Relaxed crystal structures

CrMnAsF (Pmmn), relaxed in r2SCAN+rVV10:
{"group": "Pmmn", "origin": 2, "cell": {"a": 3.523, "b": 3.743, "c": 19.484}, "sites": [["Cr", "2a", 0.25, 0.25, 0.2198], ["Cr", "2b", 0.25, 0.75, 0.0008], ["Mn", "2a", 0.25, 0.25, 0.567], ["Mn", "2a", 0.25, 0.25, 0.8839], ["As", "2a", 0.25, 0.25, 0.0895], ["As", "2a", 0.25, 0.25, 0.7563], ["F", "2b", 0.25, 0.75, 0.3854], ["F", "2b", 0.25, 0.75, 0.5228]]}

CrMnAsF (Pmmn), relaxed in r2SCAN+rVV10:
{"group": "Pmmn", "origin": 2, "cell": {"a": 3.579, "b": 3.858, "c": 8.32}, "sites": [["Cr", "2a", 0.25, 0.25, 0.0112], ["Mn", "2b", 0.25, 0.75, 0.6552], ["As", "2b", 0.25, 0.75, 0.1984], ["F", "2a", 0.25, 0.25, 0.4916]]}

CrMnAsF (Pmmn), relaxed in r2SCAN+rVV10:
{"group": "Pmmn", "origin": 2, "cell": {"a": 4.011, "b": 3.647, "c": 9}, "sites": [["Mn", "2a", 0.25, 0.25, 0.1456], ["F", "2b", 0.25, 0.75, 0.0397], ["As", "2b", 0.75, 0.25, 0.3233], ["Cr", "2a", 0.25, 0.25, 0.4868]]}

Cr2MnAs2 (C2/m), relaxed in r2SCAN+rVV10:
{"group": "C2/m", "cell": {"a": 13.739, "b": 3.704, "c": 7.749, "beta": 125.34}, "sites": [["Cr", "2a", 0, 0, 0], ["Cr", "2d", 0, 0.5, 0.5], ["Cr", "4i", 0.1336, 0, 0.4632], ["Mn", "4i", 0.2535, 0, 0.1658], ["As", "4i", 0.3535, 0, 0.7597], ["As", "4i", 0.0952, 0, 0.7758]]}

CrMnAsF (P4/nmm), relaxed in r2SCAN+rVV10:
{"group": "P4/nmm", "origin": 2, "cell": {"a": 3.691, "c": 25.108}, "sites": [["F", "2a", 0.75, 0.25, 0], ["Mn", "2c", 0.25, 0.25, 0.0509], ["F", "4f", 0.75, 0.25, 0.1014], ["Mn", "2c", 0.25, 0.25, 0.8472], ["As", "2c", 0.25, 0.25, 0.2022], ["Cr", "4f", 0.75, 0.25, 0.27], ["As", "2c", 0.25, 0.25, 0.6594], ["Mn", "2c", 0.25, 0.25, 0.3572], ["Cr", "2c", 0.25, 0.25, 0.5569], ["As", "2c", 0.25, 0.25, 0.4556]]}

CrMnAsF (Pmmn), relaxed in r2SCAN+rVV10:
{"group": "Pmmn", "origin": 2, "cell": {"a": 3.682, "b": 3.716, "c": 25.069}, "sites": [["F", "2b", 0.25, 0.75, 0.0022], ["Mn", "2a", 0.25, 0.25, 0.0509], ["F", "2b", 0.25, 0.75, 0.1034], ["F", "2b", 0.25, 0.75, 0.9005], ["Mn", "2a", 0.25, 0.25, 0.8469], ["As", "2a", 0.25, 0.25, 0.2024], ["Cr", "2b", 0.25, 0.75, 0.2677], ["Mn", "2b", 0.25, 0.75, 0.7296], ["As", "2a", 0.25, 0.25, 0.6593], ["Cr", "2a", 0.25, 0.25, 0.3563], ["Cr", "2a", 0.25, 0.25, 0.557], ["As", "2a", 0.25, 0.25, 0.4562]]}

CrMnAsF (R-3m), relaxed in r2SCAN+rVV10:
{"group": "R-3m", "cell": {"a": 3.884, "c": 28.684}, "sites": [["As", "6c", 0, 0, 0.1037], ["Cr", "6c", 0, 0, 0.1942], ["F", "6c", 0, 0, 0.3118], ["Mn", "6c", 0, 0, 0.3834]]}

CrMnAsF (Pmmn), relaxed in r2SCAN+rVV10:
{"group": "Pmmn", "origin": 2, "cell": {"a": 3.674, "b": 3.708, "c": 58.524}, "sites": [["Cr", "2a", 0.25, 0.25, 0.0983], ["Cr", "2a", 0.25, 0.25, 0.2971], ["Cr", "2a", 0.25, 0.25, 0.7038], ["Cr", "2a", 0.25, 0.25, 0.9003], ["Cr", "2b", 0.25, 0.75, 0.1734], ["Cr", "2b", 0.25, 0.75, 0.7776], ["Cr", "2b", 0.25, 0.75, 0.9754], ["Mn", "2b", 0.25, 0.75, 0.0611], ["Mn", "2b", 0.25, 0.75, 0.2592], ["Mn", "2b", 0.25, 0.75, 0.3907], ["Mn", "2b", 0.25, 0.75, 0.4781], ["Mn", "2b", 0.25, 0.75, 0.5656], ["Mn", "2b", 0.25, 0.75, 0.6531], ["Mn", "2b", 0.25, 0.75, 0.8631], ["As", "2b", 0.25, 0.75, 0.0189], ["As", "2b", 0.25, 0.75, 0.1291], ["As", "2b", 0.25, 0.75, 0.217], ["As", "2b", 0.25, 0.75, 0.3256], ["As", "2b", 0.25, 0.75, 0.7336], ["As", "2b", 0.25, 0.75, 0.8209], ["As", "2b", 0.25, 0.75, 0.9311], ["F", "2a", 0.25, 0.25, 0.3677], ["F", "2a", 0.25, 0.25, 0.4109], ["F", "2a", 0.25, 0.25, 0.4545], ["F", "2a", 0.25, 0.25, 0.4981], ["F", "2a", 0.25, 0.25, 0.5419], ["F", "2a", 0.25, 0.25, 0.5858], ["F", "2a", 0.25, 0.25, 0.6297]]}

CrMnAsF (P2/m), relaxed in r2SCAN+rVV10:
{"group": "P2/m", "cell": {"a": 6.991, "b": 3.648, "c": 18.811, "beta": 101.06}, "sites": [["Cr", "1a", 0, 0, 0], ["Cr", "1e", 0.5, 0.5, 0], ["Cr", "2m", 0.4255, 0, 0.1208], ["Mn", "2m", 0.052, 0, 0.1677], ["As", "2m", 0.7354, 0, 0.077], ["As", "2n", 0.2006, 0.5, 0.0698], ["Cr", "2n", 0.3433, 0.5, 0.2065], ["Cr", "2n", 0.7344, 0.5, 0.1781], ["As", "2m", 0.5916, 0, 0.2532], ["As", "2n", 0.0607, 0.5, 0.2681], ["Mn", "2m", 0.3123, 0, 0.3361], ["Mn", "2n", 0.7775, 0.5, 0.3515], ["F", "2n", 0.493, 0.5, 0.3839], ["F", "2m", 0.9144, 0, 0.3901], ["F", "2m", 0.334, 0, 0.4494], ["F", "2n", 0.8159, 0.5, 0.474], ["Mn", "1c", 0, 0, 0.5], ["Mn", "1h", 0.5, 0.5, 0.5]]}

CrMnAsF (P2/m), relaxed in r2SCAN+rVV10:
{"group": "P2/m", "cell": {"a": 6.966, "b": 3.694, "c": 36.274, "beta": 89.83}, "sites": [["Cr", "1a", 0, 0, 0], ["Cr", "1e", 0.5, 0.5, 0], ["Cr", "2m", 0.3626, 0, 0.0646], ["Cr", "2n", 0.2284, 0.5, 0.1067], ["Mn", "2m", 0.9607, 0, 0.082], ["Mn", "2n", 0.6281, 0.5, 0.0884], ["As", "2m", 0.6874, 0, 0.0373], ["As", "2n", 0.9026, 0.5, 0.133], ["As", "2n", 0.1641, 0.5, 0.0371], ["As", "2m", 0.4263, 0, 0.1343], ["Cr", "2n", 0.5904, 0.5, 0.1707], ["Cr", "2m", 0.094, 0, 0.1709], ["Cr", "2n", 0.9485, 0.5, 0.2307], ["Mn", "2n", 0.5536, 0.5, 0.2558], ["As", "2n", 0.2848, 0.5, 0.2098], ["As", "2m", 0.7529, 0, 0.2058], ["Cr", "2m", 0.8254, 0, 0.2752], ["Cr", "2m", 0.2288, 0, 0.2619], ["As", "2n", 0.0473, 0.5, 0.2977], ["As", "2m", 0.5116, 0, 0.306], ["Mn", "2n", 0.7288, 0.5, 0.3394], ["Mn", "2m", 0.1867, 0, 0.349], ["F", "2m", 0.897, 0, 0.3678], ["F", "2n", 0.2921, 0.5, 0.3669], ["F", "2n", 0.6607, 0.5, 0.3947], ["F", "2m", 0.2087, 0, 0.412], ["Mn", "2n", 0.3708, 0.5, 0.4219], ["Mn", "2m", 0.8419, 0, 0.4245], ["F", "2n", 0.3459, 0.5, 0.4789], ["F", "2m", 0.8388, 0, 0.4846], ["F", "2n", -0.0324, 0.5, 0.4411], ["F", "2m", 0.5442, 0, 0.4421], ["Mn", "1g", 0.5, 0, 0.5], ["Mn", "1f", 0, 0.5, 0.5]]}

Cr2MnAs2 (Imm2), relaxed in r2SCAN+rVV10:
{"group": "Imm2", "cell": {"a": 3.602, "b": 3.572, "c": 13.155}, "sites": [["As", "2a", 0, 0, 0.14], ["As", "2a", 0, 0, 0.8744], ["Cr", "2b", 0, 0.5, 0.5078], ["Cr", "2a", 0, 0, 0.3325], ["Mn", "2a", 0, 0, 0.681]]}

CrMnAsF (Pmmn), relaxed in r2SCAN+rVV10:
{"group": "Pmmn", "origin": 2, "cell": {"a": 3.559, "b": 3.539, "c": 9.516}, "sites": [["Mn", "2a", 0.25, 0.25, 0.138], ["F", "2b", 0.25, 0.75, 0.0203], ["As", "2b", 0.75, 0.25, 0.3338], ["Cr", "2b", 0.25, 0.75, 0.3933]]}

Cr2MnAs2 (P42/nmc), relaxed in r2SCAN+rVV10:
{"group": "P4_2/nmc", "origin": 2, "cell": {"a": 3.534, "c": 13.319}, "sites": [["Mn", "2a", 0.75, 0.25, 0.75], ["As", "4d", 0.25, 0.25, 0.1173], ["Cr", "4d", 0.25, 0.25, 0.9235]]}

CrMnAsF (Pmmn), relaxed in r2SCAN+rVV10:
{"group": "Pmmn", "origin": 2, "cell": {"a": 3.564, "b": 3.56, "c": 65.142}, "sites": [["F", "2b", 0.25, 0.75, 0.0027], ["F", "2b", 0.25, 0.75, 0.0431], ["F", "2b", 0.25, 0.75, 0.0836], ["F", "2b", 0.25, 0.75, 0.1242], ["F", "2b", 0.75, 0.25, 0.0377], ["F", "2b", 0.75, 0.25, 0.0782], ["F", "2b", 0.75, 0.25, 0.1185], ["Mn", "2a", 0.25, 0.25, 0.0202], ["Mn", "2a", 0.75, 0.75, 0.0607], ["Mn", "2a", 0.25, 0.25, 0.1012], ["Mn", "2a", 0.75, 0.75, 0.1414], ["Mn", "2a", 0.25, 0.25, 0.2453], ["Mn", "2a", 0.75, 0.75, 0.3472], ["Mn", "2a", 0.25, 0.25, 0.4491], ["As", "2b", 0.75, 0.25, 0.1701], ["As", "2b", 0.25, 0.75, 0.2182], ["As", "2b", 0.75, 0.25, 0.2723], ["As", "2b", 0.25, 0.75, 0.3203], ["As", "2b", 0.75, 0.25, 0.3743], ["As", "2b", 0.25, 0.75, 0.4221], ["As", "2b", 0.75, 0.25, 0.4761], ["Cr", "2b", 0.25, 0.75, 0.1785], ["Cr", "2b", 0.75, 0.25, 0.2099], ["Cr", "2b", 0.25, 0.75, 0.2805], ["Cr", "2b", 0.75, 0.25, 0.312], ["Cr", "2b", 0.25, 0.75, 0.3824], ["Cr", "2b", 0.75, 0.25, 0.4139], ["Cr", "2b", 0.25, 0.75, 0.4843]]}

CrMnAsF (P42/nmc), relaxed in r2SCAN+rVV10:
{"group": "P4_2/nmc", "origin": 2, "cell": {"a": 3.548, "c": 19.05}, "sites": [["Mn", "4c", 0.75, 0.25, 0.0689], ["As", "4d", 0.25, 0.25, 0.167], ["Cr", "4d", 0.25, 0.25, 0.3034], ["F", "4d", 0.25, 0.25, 0.4897]]}

Cr2MnAs2 (P4/nmm), relaxed in r2SCAN+rVV10:
{"group": "P4/nmm", "origin": 2, "cell": {"a": 3.729, "c": 11.535}, "sites": [["Cr", "2a", 0.75, 0.25, 0], ["As", "2c", 0.25, 0.25, 0.1513], ["Mn", "2c", 0.25, 0.25, 0.81], ["Cr", "2c", 0.25, 0.25, 0.3761], ["As", "2c", 0.25, 0.25, 0.5958]]}

CrMnAsF (P21/m), relaxed in r2SCAN+rVV10:
{"group": "P2_1/m", "cell": {"a": 3.69, "b": 3.629, "c": 50.331, "beta": 92.02}, "sites": [["Cr", "2e", 0.095, 0.25, 0.1862], ["Cr", "2e", 0.148, 0.25, 0.2863], ["Cr", "2e", 0.2298, 0.25, 0.4581], ["Cr", "2e", 0.2908, 0.25, 0.585], ["Cr", "2e", 0.3312, 0.25, 0.6692], ["Cr", "2e", 0.3769, 0.25, 0.7699], ["Mn", "2e", 0.1737, 0.25, 0.8705], ["Mn", "2e", 0.228, 0.25, 0.9747], ["Mn", "2e", 0.2999, 0.25, 0.0785], ["Mn", "2e", 0.6891, 0.25, 0.3729], ["Mn", "2e", 0.7501, 0.25, 0.5001], ["Mn", "2e", 0.8109, 0.25, 0.6271], ["As", "2e", 0.1232, 0.25, 0.2356], ["As", "2e", 0.1718, 0.25, 0.3369], ["As", "2e", 0.2062, 0.25, 0.4086], ["As", "2e", 0.2669, 0.25, 0.5352], ["As", "2e", 0.3544, 0.25, 0.7191], ["As", "2e", 0.4138, 0.25, 0.8197], ["F", "2e", 0.0544, 0.25, 0.1457], ["F", "2e", 0.5686, 0.25, 0.9412], ["F", "2e", 0.6817, 0.25, 0.8903], ["F", "2e", 0.7392, 0.25, 0.9947], ["F", "2e", 0.8065, 0.25, 0.0982], ["F", "2e", 0.9264, 0.25, 0.045]]}
